Relaxed crystal structures

FePtB (Cmcm), relaxed in r2SCAN:
{"group": "Cmcm", "cell": {"a": 3.139, "b": 14.158, "c": 2.94}, "sites": [["Fe", "4c", 0, 0.4267, 0.25], ["Pt", "4c", 0, 0.1861, 0.25], ["B", "4c", 0, 0.0344, 0.25]]}

Fe3PtB2 (P-1), relaxed in r2SCAN:
{"group": "P-1", "cell": {"a": 4.123, "b": 4.139, "c": 7.285, "alpha": 81.82, "beta": 81.79, "gamma": 90.28}, "sites": [["Fe", "2i", 0.5863, 0.8379, 0.1523], ["Fe", "2i", 0.084, 0.3364, 0.1538], ["Fe", "2i", 0.5308, 0.277, 0.3824], ["Pt", "2i", 0.0281, 0.7797, 0.3808], ["B", "2i", 0.1055, 0.8575, 0.0724], ["B", "2i", 0.6078, 0.357, 0.0681]]}

Fe5Ge2B (I4/mcm), relaxed in r2SCAN:
{"group": "I4/mcm", "cell": {"a": 8.976, "c": 4.493}, "sites": [["Fe", "16k", 0.0693, 0.1993, 0], ["Fe", "4b", 0, 0.5, 0.25], ["Ge", "8h", 0.1656, 0.6656, 0], ["B", "4a", 0, 0, 0.25]]}

FeRhB (Cmcm), relaxed in r2SCAN:
{"group": "Cmcm", "cell": {"a": 2.969, "b": 14.203, "c": 2.926}, "sites": [["Fe", "4c", 0, 0.4237, 0.25], ["Rh", "4c", 0, 0.1882, 0.25], ["B", "4c", 0, 0.0369, 0.25]]}

Fe3PdB2 (P-1), relaxed in r2SCAN:
{"group": "P-1", "cell": {"a": 4.132, "b": 4.143, "c": 7.203, "alpha": 81.72, "beta": 81.71, "gamma": 90.35}, "sites": [["Fe", "2i", 0.5856, 0.8368, 0.1547], ["Fe", "2i", 0.0835, 0.3364, 0.1562], ["Fe", "2i", 0.5305, 0.2771, 0.3832], ["Pd", "2i", 0.0273, 0.7788, 0.3849], ["B", "2i", 0.1062, 0.8581, 0.0716], ["B", "2i", 0.6073, 0.3565, 0.0694]]}

Fe4Pd5B (Cm), relaxed in r2SCAN:
{"group": "Cm", "cell": {"a": 4.832, "b": 8.168, "c": 6.748, "beta": 89.64}, "sites": [["Fe", "4b", 0, 0.332, 0], ["Fe", "2a", 0.3293, 0, 0.3705], ["Fe", "2a", 0.6799, 0, 0.6971], ["Pd", "2a", 0.0291, 0, 0.0171], ["Pd", "4b", 0.3432, 0.326, 0.3546], ["Pd", "4b", 0.6818, 0.3312, 0.6895], ["B", "2a", 0.6582, 0, 0.1821]]}

Fe4Pd5B (P1), relaxed in r2SCAN:
{"group": "P1", "cell": {"a": 4.853, "b": 4.79, "c": 6.703, "alpha": 89.72, "beta": 90.35, "gamma": 121.57}, "sites": [["Fe", "1a", 0.333, 0.675, 0], ["Fe", "1a", 0.648, 0.2825, -0.005], ["Fe", "1a", 0.3295, 0.9712, 0.3489], ["Fe", "1a", 0.6736, -0.0257, 0.6753], ["Pd", "1a", 0.9646, 0.9473, -0.0026], ["Pd", "1a", 0.9764, 0.3249, 0.3339], ["Pd", "1a", 0.6671, 0.663, 0.3549], ["Pd", "1a", 0.0065, 0.6287, 0.6807], ["Pd", "1a", 0.3406, 0.3073, 0.6821], ["B", "1a", 0.3263, 0.3124, 0.1696]]}

Fe4Pt5B (P1), relaxed in r2SCAN:
{"group": "P1", "cell": {"a": 4.886, "b": 4.828, "c": 6.711, "alpha": 89.79, "beta": 90.42, "gamma": 121.43}, "sites": [["Fe", "1a", 0.333, 0.675, 0], ["Fe", "1a", 0.6416, 0.288, -0.0018], ["Fe", "1a", 0.3152, 0.9625, 0.352], ["Fe", "1a", 0.6657, -0.029, 0.6743], ["Pt", "1a", 0.9605, 0.9454, -0.0042], ["Pt", "1a", 0.9574, 0.3157, 0.3346], ["Pt", "1a", 0.6528, 0.6548, 0.3524], ["Pt", "1a", -0.0004, 0.624, 0.6816], ["Pt", "1a", 0.3352, 0.3056, 0.6852], ["B", "1a", 0.3063, 0.3034, 0.1736]]}

Fe4RhPt4B (P1), relaxed in r2SCAN:
{"group": "P1", "cell": {"a": 4.866, "b": 4.821, "c": 6.69, "alpha": 89.3, "beta": 90.89, "gamma": 121.62}, "sites": [["Fe", "1a", 0.333, 0.675, 0], ["Fe", "1a", 0.647, 0.295, 0.0011], ["Fe", "1a", 0.3172, 0.9674, 0.3624], ["Fe", "1a", 0.6675, -0.0284, 0.6774], ["Pt", "1a", 0.9631, 0.9466, -0.0009], ["Pt", "1a", 0.9618, 0.3209, 0.3413], ["Pt", "1a", 0.6594, 0.659, 0.3581], ["Rh", "1a", -0.0007, 0.6199, 0.6889], ["Pt", "1a", 0.3317, 0.3032, 0.6875], ["B", "1a", 0.3076, 0.3054, 0.1791]]}
